Relaxed point defects in Cd2Sb2O7 (Fd-3m)

Each is one defect in a periodic cell, named by the atoms that it adds and removes. Nearby atoms may have rearranged, and its site needn't be the most stable one. Unless it was free, the lattice is the bulk crystal's, which may come from another functional.

One O vacancy (Cd16O55Sb16, charge +2), loosely relaxed in r2SCAN:
87
Lattice="0 10.2986 0 -10.2986 0 0 0 0 10.2986" pbc="T T T"
Sb -5.166 0.006 0.007
Sb -2.563 2.57 0.007
Sb -10.294 5.133 0.007
Sb -7.729 7.736 0.006
O -1.277 3.849 0.794
O -6.456 9.028 0.794
O -6.029 1.285 1.289
O -1.702 1.293 1.29
O -3.87 3.293 1.284
O -9.018 4.27 1.293
O -7.007 6.432 1.286
O -3.862 6.437 1.286
O -0.717 6.439 1.285
O -9.011 8.598 1.285
O -3.862 9.582 1.287
O -6.463 3.839 1.785
O -1.268 9.034 1.78
Sb -2.56 0.007 2.568
Sb -5.167 2.567 2.569
Sb -7.733 5.134 2.57
Cd -2.618 5.193 2.598
Sb -10.293 7.741 2.567
Cd -5.105 7.679 2.601
Cd -0.172 2.743 2.741
Cd -7.554 10.128 2.74
O -3.864 1.287 3.292
O -9.011 6.44 3.291
O -1.271 0.794 3.845
O -6.457 1.78 3.845
O -9.506 9.033 3.84
O -8.521 3.848 3.851
O -4.428 3.853 3.852
O -6.446 5.871 3.853
O -1.279 7.001 3.85
O -3.298 9.02 3.852
O -1.405 3.978 3.978
O -6.321 8.894 3.978
O -9.013 1.29 4.271
O -3.862 6.437 4.396
Sb -10.292 0.008 5.133
Sb -7.732 2.568 5.135
Sb -5.152 5.146 5.146
Sb -2.571 7.728 5.144
Cd -2.618 2.598 5.193
Cd -0.023 5.191 5.191
Cd -7.699 7.681 5.194
Cd -5.107 10.273 5.193
O -6.445 3.852 5.872
O -1.277 9.02 5.871
O -7.008 1.288 6.439
O -3.863 1.287 6.436
O -0.717 1.287 6.437
O -9.009 3.29 6.443
O -3.861 4.397 6.436
O -9.011 6.435 6.436
O -5.902 6.437 6.436
O -1.821 6.436 6.434
O -3.861 8.477 6.436
O -9.01 9.581 6.434
O -1.277 3.852 7.002
O -6.445 9.02 7.001
Sb -7.731 0.005 7.74
Sb -10.293 2.567 7.741
Cd -5.107 2.6 7.679
Sb -2.57 5.145 7.726
Cd -7.7 5.191 7.68
Sb -5.152 7.727 7.727
Cd -0.026 7.679 7.678
Cd -2.619 10.274 7.68
O -3.86 6.438 8.475
O -9.018 1.279 8.602
O -6.321 3.977 8.895
O -1.404 8.895 8.894
O -6.458 0.793 9.031
O -1.272 1.782 9.031
O -9.506 3.838 9.035
O -3.3 3.853 9.019
O -1.276 5.872 9.018
O -6.442 6.999 9.021
O -8.516 9.023 9.026
O -4.427 9.02 9.021
O -3.865 1.288 9.582
O -9.008 6.431 9.582
Cd -7.552 2.747 10.137
Cd -0.165 10.131 10.123
Cd -5.104 5.194 10.27
Cd -2.618 7.682 10.274

One Sb vacancy (Cd16O56Sb15, charge -5), loosely relaxed in r2SCAN:
87
Lattice="0 10.2986 0 -10.2986 0 0 0 0 10.2986" pbc="T T T"
Cd -10.297 -0.001 0
Sb -5.149 -0.001 0
Cd -7.694 2.604 0.013
Sb -2.573 2.575 -0.001
Cd -5.147 5.148 0
Sb -0.001 5.148 -0.001
Sb -7.722 7.724 -0.001
O -1.25 3.827 0.765
O -6.47 9.047 0.764
O -3.887 3.288 1.225
O -7.009 6.411 1.226
O -9.008 1.29 1.29
O -5.868 1.293 1.293
O -1.81 1.28 1.28
O -9.005 4.429 1.292
O -3.876 6.421 1.273
O -0.762 6.471 1.251
O -9.018 8.487 1.28
O -3.827 9.535 1.25
O -6.478 3.819 1.779
O -1.278 9.019 1.81
Cd -7.694 0.013 2.604
Sb -2.573 -0.001 2.575
Cd -10.285 2.604 2.603
Sb -5.139 2.611 2.612
Sb -7.688 5.158 2.611
Sb 0 7.725 2.576
Cd -2.8 5.148 2.801
Cd -5.15 7.497 2.8
O -3.888 1.224 3.288
O -9.074 6.409 3.288
O -1.25 0.764 3.828
O -6.478 1.777 3.82
O -8.52 3.819 3.82
O -4.352 3.806 3.809
O -6.493 5.945 3.809
O -9.533 9.047 3.829
O -1.271 3.877 3.877
O -1.224 7.01 3.889
O -6.421 9.027 3.877
O -3.287 9.074 3.889
O -9.005 1.292 4.429
O -3.805 6.492 4.353
Cd -5.148 -0.001 5.15
Sb 0 -0.001 5.148
Cd -2.797 2.797 5.149
Cd -10.298 5.149 5.15
Cd -7.501 7.502 5.149
Sb -2.609 7.689 5.139
Sb -7.687 2.611 5.159
O -6.49 3.807 5.945
O -1.291 9.006 5.871
O -7.01 1.226 6.411
O -3.876 1.271 6.421
O -9.072 3.288 6.411
O -9.026 6.421 6.422
O -0.762 1.251 6.47
O -3.804 4.352 6.49
O -5.945 6.495 6.489
O -1.778 6.48 6.48
O -3.818 8.52 6.479
O -9.046 9.535 6.47
O -1.221 3.89 7.011
O -6.407 9.077 7.011
Cd -5.148 2.8 7.498
Cd -7.496 5.151 7.498
Sb -7.723 0 7.725
Sb 0 2.575 7.725
Sb -2.609 5.138 7.688
Sb -5.159 7.689 7.688
Cd -0.012 7.694 7.695
Cd -2.603 10.286 7.695
O -9.019 1.279 8.487
O -3.82 6.478 8.519
O -6.47 0.764 9.049
O -1.28 1.81 9.019
O -9.533 3.827 9.049
O -6.419 3.878 9.026
O -1.293 5.871 9.007
O -8.488 9.018 9.019
O -4.427 9.005 9.007
O -1.289 9.008 9.009
O -3.288 3.888 9.073
O -6.411 7.009 9.072
O -3.827 1.25 9.535
O -9.047 6.47 9.536
Cd -2.604 7.694 10.286

One Sb vacancy (Cd16O56Sb15, charge -4, atomic moments summing to 0.9 μB), loosely relaxed in r2SCAN:
87
Lattice="0 10.2986 0 -10.2986 0 0 0 0 10.2986" pbc="T T T"
Cd -10.298 -0.001 0
Sb -5.148 0 0.001
Cd -7.702 2.596 0.004
Sb -2.575 2.574 0.001
Sb -10.297 5.15 0.001
Cd -5.148 5.149 0
Sb -7.723 7.723 0.001
O -1.257 3.833 0.762
O -6.464 9.04 0.762
O -3.884 3.299 1.237
O -6.998 6.414 1.238
O -9.01 1.288 1.288
O -5.877 1.29 1.29
O -1.813 1.284 1.284
O -9.008 4.421 1.29
O -3.875 6.422 1.281
O -0.76 6.465 1.258
O -9.014 8.485 1.284
O -3.832 9.537 1.258
O -6.475 3.822 1.783
O -1.281 9.016 1.816
Cd -7.702 0.004 2.595
Sb -2.574 0.001 2.575
Cd -10.294 2.595 2.595
Sb -5.146 2.599 2.601
Sb -7.698 5.151 2.601
Sb -10.297 7.723 2.575
Cd -2.781 5.154 2.784
Cd -5.145 7.515 2.783
O -3.884 1.236 3.3
O -9.061 6.413 3.3
O -1.256 0.763 3.833
O -6.475 1.777 3.823
O -8.52 3.822 3.823
O -4.361 3.812 3.813
O -6.485 5.935 3.814
O -9.535 9.041 3.834
O -1.283 3.876 3.877
O -1.232 7 3.887
O -6.422 9.014 3.877
O -3.297 9.066 3.887
O -9.007 1.291 4.423
O -3.816 6.482 4.369
Sb -10.297 0.001 5.15
Cd -5.148 -0.001 5.15
Cd -2.777 2.777 5.149
Cd -10.297 5.148 5.15
Cd -7.52 7.52 5.149
Sb -2.602 7.695 5.146
Sb -7.695 2.603 5.154
O -6.481 3.817 5.93
O -1.29 9.008 5.875
O -6.999 1.233 6.413
O -3.875 1.284 6.422
O -9.065 3.299 6.413
O -9.013 6.423 6.422
O -0.763 1.257 6.465
O -3.811 4.362 6.484
O -5.936 6.488 6.486
O -1.776 6.477 6.477
O -3.821 8.522 6.477
O -9.04 9.535 6.465
O -1.234 3.886 7
O -6.412 9.063 7.001
Cd -5.153 2.783 7.514
Cd -7.515 5.145 7.515
Sb -7.724 0 7.723
Sb 0.001 2.574 7.723
Sb -2.599 5.148 7.697
Sb -5.15 7.699 7.697
Cd -0.004 7.703 7.704
Cd -2.595 10.294 7.704
O -9.016 1.282 8.484
O -3.822 6.475 8.517
O -6.465 0.76 9.042
O -1.284 1.815 9.014
O -9.538 3.832 9.042
O -6.421 3.876 9.018
O -1.289 5.877 9.009
O -8.483 9.014 9.015
O -4.421 9.008 9.01
O -1.287 9.01 9.011
O -3.297 3.885 9.061
O -6.414 7 9.061
O -3.833 1.258 9.536
O -9.04 6.465 9.536
Cd -2.595 7.703 10.295

One interstitial Sb atom (Cd16O56Sb17, charge +5), loosely relaxed in r2SCAN:
89
Lattice="0 10.2986 0 -10.2986 0 0 0 0 10.2986" pbc="T T T"
Sb -0.015 5.134 0.052
O -6.474 8.976 0.735
O -1.405 3.737 0.861
O -8.886 1.117 1.121
O -4.032 6.562 1.122
O -5.891 1.251 1.289
O -1.92 1.351 1.291
O -3.797 3.231 1.288
O -7.017 6.418 1.258
O -9.032 8.431 1.258
O -3.901 9.558 1.292
O -9.088 4.377 1.385
O -0.772 6.356 1.389
O -6.515 3.848 1.755
O -1.304 8.93 1.757
Cd -9.634 2.46 2.544
Cd -2.69 5.818 2.547
Cd -5.292 7.753 2.518
Cd -7.697 10.157 2.519
Sb -5.321 2.58 2.552
Sb -2.32 2.835 2.59
Sb -7.728 5.189 2.582
Sb -10.259 7.72 2.583
Sb -2.569 10.128 2.553
O -3.671 1.479 3.235
O -8.998 6.45 3.398
O -1.257 0.867 3.682
O -4.282 3.893 3.679
O -1.344 3.814 3.836
O -6.355 5.865 3.795
O -9.583 9.093 3.795
O -6.402 1.778 3.907
O -8.432 3.883 3.905
O -1.265 7.016 3.908
O -6.455 8.994 3.878
O -3.371 9.048 3.909
O -8.962 1.327 4.394
O -3.822 6.487 4.397
Sb -10.284 0.058 5.11
Sb -5.092 5.164 5.11
Sb -7.673 2.588 5.208
Cd -10.201 5.247 5.239
Cd -7.705 7.742 5.183
Sb -2.561 7.777 5.21
Cd -5.231 10.217 5.223
Cd -2.617 2.531 5.656
O -6.288 3.805 5.843
O -1.344 9.16 5.845
O -0.718 1.423 6.311
O -3.727 4.431 6.312
O -5.877 6.408 6.397
O -9.039 9.571 6.396
O -3.977 1.171 6.52
O -6.975 1.279 6.458
O -8.93 3.411 6.48
O -8.953 6.495 6.487
O -1.739 6.518 6.482
O -3.87 8.473 6.46
O -1.211 3.938 6.966
O -6.461 8.987 6.953
Cd -5.27 2.519 7.719
Sb -10.239 2.596 7.698
Cd -7.692 5.193 7.723
Sb -2.554 5.208 7.699
Sb -5.183 7.699 7.703
Cd -10.255 7.757 7.724
Cd -2.63 10.177 7.72
Sb -7.748 10.265 7.702
O -9.029 1.265 8.433
O -3.886 6.417 8.434
O -1.3 1.752 8.883
O -3.394 3.848 8.884
O -6.481 0.719 9.012
O -6.459 3.864 8.976
O -6.477 6.943 8.974
O -8.505 8.971 8.973
O -4.43 8.966 9.013
O -1.285 8.988 8.977
O -9.631 3.765 9.144
O -1.386 5.817 9.146
O -3.917 1.233 9.491
O -9.057 6.391 9.558
Sb -2.622 2.524 10.011
Cd -7.708 2.519 10.158
Cd -5.251 5.216 10.193
Cd -2.63 7.74 10.16
Cd -10.232 10.196 10.193
Sb -7.758 7.691 10.258
Sb -5.201 10.247 10.271

One interstitial Sb atom (Cd16O56Sb17, charge +3), loosely relaxed in r2SCAN:
89
Lattice="0 10.2986 0 -10.2986 0 0 0 0 10.2986" pbc="T T T"
Sb -0.028 5.12 0.008
O -1.351 3.786 0.677
O -6.476 8.975 0.712
O -8.885 1.125 1.123
O -4.019 6.558 1.131
O -1.902 1.269 1.22
O -3.863 3.248 1.232
O -7.009 6.415 1.246
O -9.036 8.438 1.245
O -5.922 1.238 1.257
O -3.916 9.521 1.258
O -9.088 4.387 1.366
O -0.761 6.35 1.373
O -6.514 3.835 1.76
O -1.317 8.925 1.758
Cd -9.677 2.479 2.522
Sb -5.261 2.561 2.508
Cd -2.67 5.759 2.533
Cd -5.27 7.756 2.512
Cd -7.69 10.177 2.513
Sb -2.589 10.181 2.505
Sb -7.725 5.179 2.568
Sb -10.269 7.72 2.569
Sb -2.17 2.957 2.832
O -3.744 1.402 3.214
O -8.982 6.465 3.371
O -1.277 0.795 3.724
O -4.35 3.872 3.729
O -6.374 5.879 3.798
O -9.569 9.073 3.797
O -6.422 1.792 3.858
O -8.427 3.879 3.888
O -1.27 7.023 3.892
O -6.445 9.002 3.862
O -3.358 9.025 3.858
O -1.273 3.911 4.292
O -8.988 1.321 4.376
O -3.828 6.461 4.381
Sb -0.004 0.041 5.103
Sb -5.109 5.146 5.105
Sb -7.683 2.576 5.18
Cd -7.706 7.742 5.156
Sb -2.574 7.767 5.182
Cd -5.194 10.255 5.164
Cd -10.195 5.258 5.292
Cd -2.572 2.585 5.706
O -6.33 3.812 5.859
O -1.339 9.121 5.86
O -6.973 1.261 6.427
O -0.709 1.38 6.354
O -3.776 4.442 6.364
O -5.887 6.407 6.386
O -3.89 8.476 6.428
O -9.042 9.562 6.385
O -3.956 1.195 6.493
O -8.939 3.366 6.476
O -8.941 6.508 6.496
O -1.786 6.513 6.482
O -6.47 8.979 6.931
O -1.222 3.931 7.087
Cd -5.24 2.527 7.719
Sb -10.243 2.58 7.729
Cd -7.698 5.168 7.725
Sb -2.571 5.207 7.733
Sb -5.191 7.698 7.687
Cd -10.281 7.752 7.725
Cd -2.624 10.208 7.719
Sb -7.751 10.259 7.686
O -9.021 1.249 8.447
O -3.902 6.43 8.451
O -1.31 1.757 8.903
O -3.391 3.842 8.911
O -6.475 0.712 8.98
O -6.447 3.857 8.971
O -6.479 6.941 8.965
O -8.508 8.971 8.964
O -4.439 8.975 8.98
O -1.296 9 8.971
O -9.538 3.798 9.09
O -1.355 5.91 9.095
O -3.918 1.234 9.467
O -9.054 6.396 9.551
Sb -2.626 2.52 10.104
Cd -7.689 2.518 10.171
Cd -5.21 5.164 10.219
Cd -2.632 7.756 10.174
Cd -10.286 10.236 10.217
Sb -7.76 7.69 10.25
Sb -5.197 10.253 10.251

One interstitial Sb atom (Cd16O56Sb17, charge +4, atomic moments summing to 0.9 μB), loosely relaxed in r2SCAN:
89
Lattice="0 10.2986 0 -10.2986 0 0 0 0 10.2986" pbc="T T T"
Sb -0.02 5.127 0.025
O -6.47 8.983 0.719
O -1.36 3.771 0.758
O -8.883 1.127 1.121
O -4.014 6.556 1.134
O -5.9 1.256 1.265
O -1.908 1.334 1.286
O -3.787 3.241 1.308
O -7.005 6.425 1.253
O -9.027 8.441 1.252
O -3.902 9.54 1.264
O -9.075 4.387 1.365
O -0.762 6.359 1.373
O -1.302 8.937 1.749
O -6.498 3.853 1.751
Cd -9.668 2.481 2.523
Sb -5.294 2.571 2.536
Cd -2.667 5.757 2.54
Cd -5.276 7.75 2.517
Sb -2.583 10.141 2.53
Cd -7.694 10.169 2.516
Sb -7.721 5.188 2.57
Sb -10.262 7.721 2.571
Sb -2.25 2.86 2.72
O -3.711 1.433 3.222
O -8.987 6.459 3.38
O -1.287 0.817 3.72
O -4.331 3.861 3.733
O -6.363 5.872 3.797
O -9.578 9.085 3.793
O -6.43 1.778 3.871
O -8.429 3.88 3.884
O -1.268 7.021 3.89
O -6.451 8.996 3.868
O -3.373 9.016 3.873
O -1.333 3.879 4.124
O -8.997 1.333 4.383
O -3.818 6.452 4.39
Sb -0.001 0.044 5.109
Sb -5.107 5.149 5.113
Sb -7.688 2.581 5.187
Cd -7.71 7.738 5.167
Sb -2.57 7.761 5.189
Cd -5.218 10.232 5.199
Cd -10.208 5.245 5.252
Cd -2.603 2.56 5.68
O -6.328 3.81 5.853
O -1.343 9.127 5.851
O -0.725 1.385 6.348
O -6.98 1.27 6.434
O -3.775 4.428 6.364
O -5.885 6.41 6.392
O -3.881 8.471 6.436
O -9.041 9.565 6.389
O -3.971 1.181 6.51
O -8.954 3.387 6.462
O -8.956 6.494 6.483
O -1.765 6.499 6.469
O -6.464 8.986 6.939
O -1.231 3.923 7.025
Cd -5.256 2.53 7.716
Sb -10.245 2.586 7.712
Cd -7.703 5.179 7.723
Sb -2.565 5.207 7.719
Cd -10.27 7.746 7.724
Sb -5.185 7.702 7.691
Cd -2.622 10.193 7.715
Sb -7.748 10.265 7.69
O -9.019 1.263 8.438
O -3.888 6.434 8.444
O -1.294 1.757 8.911
O -3.392 3.86 8.923
O -6.471 0.721 8.988
O -6.45 3.867 8.973
O -6.474 6.946 8.968
O -8.504 8.975 8.966
O -4.431 8.98 8.988
O -1.288 8.995 8.973
O -9.575 3.794 9.097
O -1.357 5.872 9.104
O -3.909 1.246 9.489
O -9.051 6.398 9.555
Sb -2.613 2.533 10.067
Cd -7.696 2.523 10.162
Cd -5.23 5.204 10.204
Cd -2.628 7.747 10.168
Cd -10.248 10.214 10.2
Sb -7.755 7.695 10.254
Sb -5.194 10.257 10.256

O in place of one Cd atom (Cd15O57Sb16, charge +2), loosely relaxed in r2SCAN:
88
Lattice="0 10.2986 0 -10.2986 0 0 0 0 10.2986" pbc="T T T"
Sb -5.155 0.023 0.021
Sb -2.542 2.578 0.005
Sb -10.275 5.143 0.02
Cd -5.11 5.187 0.003
Sb -7.719 7.757 0.004
Cd -2.632 7.667 0.164
O -0.091 10.201 0.377
O -1.232 3.825 0.784
O -6.474 9.068 0.784
O -6.014 1.321 1.276
O -1.757 1.301 1.325
O -3.839 3.305 1.296
O -8.978 4.286 1.277
O -0.717 6.398 1.339
O -6.994 6.46 1.296
O -8.997 8.542 1.323
O -3.902 9.581 1.341
O -3.9 6.398 1.375
O -6.419 3.879 1.787
O -1.469 8.83 1.936
Sb -5.152 2.59 2.573
Sb -7.707 5.147 2.573
Cd -2.611 5.177 2.645
Cd -5.121 7.688 2.646
Sb -0.005 7.727 2.606
Sb -2.572 10.295 2.606
Cd -0.159 2.712 2.714
Cd -7.586 10.142 2.713
O -3.861 1.305 3.311
O -8.994 6.438 3.31
O -1.256 0.781 3.848
O -6.45 1.807 3.827
O -8.492 3.848 3.828
O -9.519 9.044 3.846
O -4.405 3.874 3.87
O -6.424 5.894 3.87
O -1.365 3.96 3.965
O -1.222 6.978 3.964
O -6.338 8.934 3.964
O -3.32 9.077 3.965
O -9 1.298 4.266
O -3.831 6.468 4.448
Sb -10.274 0.024 5.141
Sb -7.713 2.585 5.125
Cd -5.119 0.007 5.186
Cd -2.607 2.64 5.185
Cd -10.291 5.179 5.186
Sb -5.129 5.17 5.167
Cd -7.658 7.693 5.184
Sb -2.54 7.759 5.198
O -6.426 3.872 5.882
O -1.245 9.053 5.969
O -6.966 1.285 6.394
O -0.708 1.314 6.432
O -3.886 1.362 6.406
O -9.012 3.331 6.395
O -8.936 6.412 6.405
O -8.983 9.59 6.43
O -3.832 4.444 6.464
O -5.854 6.467 6.464
O -1.779 6.506 6.521
O -3.792 8.519 6.522
O -1.241 3.92 7.004
O -6.377 9.058 7.003
Sb -7.698 0.03 7.729
Cd -2.643 0.115 7.656
Sb -10.268 2.599 7.73
Cd -5.112 2.641 7.682
Cd -7.657 5.186 7.682
Cd -10.182 7.655 7.656
Sb -2.542 5.183 7.767
Sb -5.115 7.756 7.767
O -8.879 1.419 8.498
O -3.817 6.481 8.534
O -1.348 1.852 8.925
O -6.319 3.979 8.918
O -8.445 8.948 8.922
O -6.41 0.789 9.014
O -9.509 3.887 9.015
O -3.29 3.903 9.057
O -1.265 5.971 9.07
O -6.394 7.007 9.057
O -4.327 9.032 9.071
O -1.249 9.051 9.097
O -0.261 10.038 9.48
O -3.844 1.294 9.579
O -9.003 6.453 9.579
Cd -7.58 2.718 10.105

O in place of one Cd atom (Cd15O57Sb16, charge -2), loosely relaxed in r2SCAN:
88
Lattice="0 10.2986 0 -10.2986 0 0 0 0 10.2986" pbc="T T T"
O -1.339 3.89 0.73
O -6.422 8.983 0.732
O -9.793 1.273 1.285
O -5.811 1.277 1.256
O -3.894 3.36 1.25
O -9.021 4.378 1.259
O -6.972 6.41 1.257
O -3.857 6.445 1.252
O -0.748 6.42 1.268
O -3.881 9.512 1.274
O -8.35 1.381 1.377
O -1.989 1.368 1.368
O -8.936 8.431 1.353
O -6.426 3.864 1.814
O -1.362 8.941 1.853
Sb -7.743 5.125 2.545
Cd -2.604 5.168 2.545
Cd -5.14 7.695 2.544
Sb -0.01 7.73 2.539
Sb -5.147 2.557 2.553
Cd -7.666 10.128 2.631
Sb -2.586 10.279 2.553
Cd -0.183 2.674 2.668
O -9.041 6.403 3.314
O -3.9 1.249 3.353
O -8.499 3.85 3.847
O -4.405 3.845 3.848
O -6.457 5.875 3.844
O -1.293 6.952 3.842
O -3.36 8.989 3.849
O -1.35 0.729 3.897
O -6.427 1.815 3.859
O -1.383 3.932 3.93
O -6.396 8.918 3.906
O -9.546 8.983 3.86
O -9.025 1.262 4.371
O -3.881 6.414 4.369
Sb -7.745 2.547 5.12
Sb -5.167 5.128 5.127
Sb -2.586 7.706 5.124
Sb -0.013 10.284 5.125
Cd -2.603 2.547 5.165
Cd -0.02 5.167 5.165
Cd -7.742 7.692 5.16
Cd -5.139 10.274 5.154
O -1.29 8.981 5.846
O -6.458 3.844 5.873
O -6.974 1.256 6.401
O -3.855 1.253 6.442
O -0.746 1.267 6.421
O -9.042 3.316 6.397
O -3.882 4.37 6.415
O -9.034 6.444 6.442
O -5.926 6.414 6.415
O -1.855 6.388 6.387
O -3.899 8.436 6.392
O -9.018 9.546 6.412
O -6.447 8.998 6.947
O -1.293 3.842 6.951
Cd -5.136 2.548 7.691
Sb -0.008 2.541 7.729
Sb -2.586 5.125 7.705
Cd -7.743 5.161 7.691
Sb -5.166 7.707 7.706
Cd -0.003 7.745 7.745
Sb -7.746 10.284 7.724
Cd -2.548 10.292 7.742
O -8.93 1.358 8.427
O -3.898 6.394 8.434
O -1.485 8.808 8.807
O -1.358 1.855 8.941
O -6.393 3.91 8.915
O -8.451 8.942 8.939
O -6.415 0.733 8.972
O -3.358 3.849 8.99
O -9.543 3.865 8.979
O -1.291 5.844 8.982
O -6.447 6.949 8.999
O -4.438 8.986 8.989
O -3.874 1.272 9.509
O -9.019 6.417 9.544
Cd -7.653 2.626 10.121
Sb -2.584 2.553 10.28
Sb -0.01 5.127 10.282
Cd -5.139 5.157 10.273
Sb -7.747 7.729 10.284
Cd -2.55 7.745 10.29
Sb -5.144 10.279 10.276

O in place of one Cd atom (Cd15O57Sb16, charge +1, atomic moments summing to 0.9 μB), loosely relaxed in r2SCAN:
88
Lattice="0 10.2986 0 -10.2986 0 0 0 0 10.2986" pbc="T T T"
Sb -5.142 0.025 0.03
Sb -2.559 2.603 0.032
Sb -10.273 5.156 0.03
Cd -5.101 5.197 0.008
Sb -7.695 7.739 0.032
Cd -2.581 7.716 0.147
O -0.078 10.215 0.117
O -1.266 3.882 0.801
O -6.416 9.032 0.801
O -6.015 1.299 1.296
O -3.886 3.339 1.294
O -8.999 4.282 1.296
O -6.959 6.413 1.294
O -0.704 6.442 1.321
O -3.856 9.594 1.32
O -1.8 1.403 1.405
O -3.863 6.435 1.355
O -8.894 8.498 1.406
O -6.455 3.843 1.816
O -1.385 8.914 1.929
Sb -2.557 0.025 2.601
Sb -5.154 2.578 2.584
Sb -7.72 5.144 2.584
Cd -2.599 5.19 2.637
Sb -10.273 7.741 2.601
Cd -5.107 7.7 2.637
Cd -0.179 2.7 2.702
Cd -7.599 10.119 2.701
O -3.886 1.287 3.339
O -9.011 6.412 3.339
O -6.46 1.806 3.842
O -8.491 3.838 3.842
O -1.264 0.789 3.882
O -4.414 3.868 3.88
O -6.429 5.885 3.88
O -1.237 6.984 3.928
O -9.51 9.034 3.883
O -3.314 9.062 3.928
O -1.366 3.959 3.966
O -6.339 8.933 3.964
O -9.004 1.292 4.287
O -3.838 6.46 4.436
Sb -7.722 2.577 5.147
Sb -10.274 0.024 5.165
Cd -5.109 0.001 5.192
Cd -2.599 2.632 5.198
Sb -5.131 5.167 5.175
Cd 0.001 5.189 5.192
Cd -7.666 7.7 5.197
Sb -2.544 7.755 5.185
O -6.429 3.869 5.892
O -1.252 9.047 5.938
O -6.961 1.28 6.407
O -3.874 1.35 6.431
O -9.018 3.338 6.406
O -8.948 6.425 6.431
O -0.709 1.31 6.457
O -3.84 4.432 6.469
O -5.866 6.459 6.469
O -1.791 6.485 6.49
O -3.815 8.508 6.489
O -8.99 9.59 6.458
O -1.242 3.924 6.989
O -6.375 9.056 6.989
Sb -7.695 0.024 7.745
Cd -2.631 0.097 7.695
Sb -10.274 2.603 7.744
Cd -5.109 2.632 7.707
Cd -7.667 5.189 7.707
Cd -10.2 7.668 7.695
Sb -2.544 5.183 7.763
Sb -5.116 7.755 7.763
O -8.861 1.437 8.493
O -3.806 6.493 8.516
O -1.371 1.944 8.938
O -6.333 3.965 8.941
O -8.356 8.927 8.938
O -1.39 8.906 8.922
O -6.408 0.79 9.031
O -9.508 3.891 9.031
O -3.317 3.929 9.07
O -1.25 5.939 9.054
O -6.37 6.981 9.069
O -4.358 9.047 9.054
O -0.302 10.001 9.218
O -3.85 1.313 9.597
O -8.985 6.448 9.598
Cd -7.596 2.702 10.126

O in place of one Cd atom (Cd15O57Sb16, charge -1, atomic moments summing to 0.9 μB), loosely relaxed in r2SCAN:
88
Lattice="0 10.2986 0 -10.2986 0 0 0 0 10.2986" pbc="T T T"
O -1.305 3.855 0.758
O -6.435 8.994 0.753
O -9.786 1.153 1.164
O -8.446 1.224 1.222
O -5.875 1.272 1.262
O -3.901 3.351 1.252
O -9.036 4.324 1.271
O -6.98 6.398 1.256
O -0.743 6.412 1.277
O -3.844 6.456 1.255
O -3.879 9.533 1.276
O -1.945 1.381 1.38
O -8.941 8.442 1.356
O -6.464 3.83 1.797
O -1.346 8.957 1.855
Sb -5.156 2.551 2.549
Sb -7.748 5.123 2.546
Sb -0.011 7.725 2.546
Cd -2.611 5.174 2.555
Cd -5.122 7.689 2.555
Sb -2.587 10.283 2.556
Cd -0.196 2.678 2.672
Cd -7.632 10.074 2.691
O -3.904 1.252 3.346
O -9.04 6.398 3.313
O -6.466 1.798 3.825
O -8.515 3.833 3.83
O -4.424 3.842 3.842
O -6.46 5.864 3.84
O -1.309 0.759 3.855
O -1.392 3.937 3.934
O -1.291 6.956 3.851
O -6.36 8.892 3.943
O -9.54 8.993 3.856
O -3.348 9.001 3.856
O -9.038 1.274 4.321
O -3.88 6.416 4.371
Sb -7.749 2.547 5.119
Sb -5.168 5.13 5.128
Sb -2.587 7.708 5.131
Sb -0.014 10.289 5.124
Cd -2.611 2.558 5.172
Cd -0.03 5.179 5.177
Cd -7.738 7.685 5.177
Cd -5.12 10.271 5.177
O -1.296 8.998 5.84
O -6.46 3.84 5.861
O -6.981 1.256 6.393
O -0.743 1.279 6.411
O -9.04 3.316 6.395
O -3.88 4.373 6.414
O -5.927 6.417 6.415
O -1.85 6.402 6.4
O -3.894 8.442 6.401
O -9.016 9.56 6.407
O -3.844 1.257 6.452
O -9.045 6.455 6.453
O -1.291 3.851 6.956
O -6.446 9.005 6.957
Sb -0.009 2.548 7.723
Cd -5.122 2.558 7.686
Sb -2.587 5.132 7.707
Cd -7.738 5.179 7.683
Sb -5.165 7.709 7.708
Sb -7.747 10.29 7.724
Cd -0.007 7.759 7.758
Cd -2.541 10.295 7.756
O -8.938 1.36 8.438
O -3.894 6.402 8.439
O -1.471 8.827 8.824
O -6.359 3.945 8.889
O -6.433 0.754 8.99
O -1.343 1.858 8.958
O -9.538 3.858 8.991
O -3.347 3.856 9
O -1.296 5.839 8.998
O -6.446 6.958 9.005
O -8.448 8.958 8.957
O -4.447 8.995 8.996
O -3.876 1.277 9.531
O -9.015 6.41 9.558
Cd -7.629 2.693 10.074
Sb -2.586 2.557 10.284
Sb -0.012 5.126 10.287
Cd -5.12 5.179 10.27
Sb -7.747 7.727 10.289
Cd -2.541 7.757 10.289
Sb -5.153 10.283 10.281
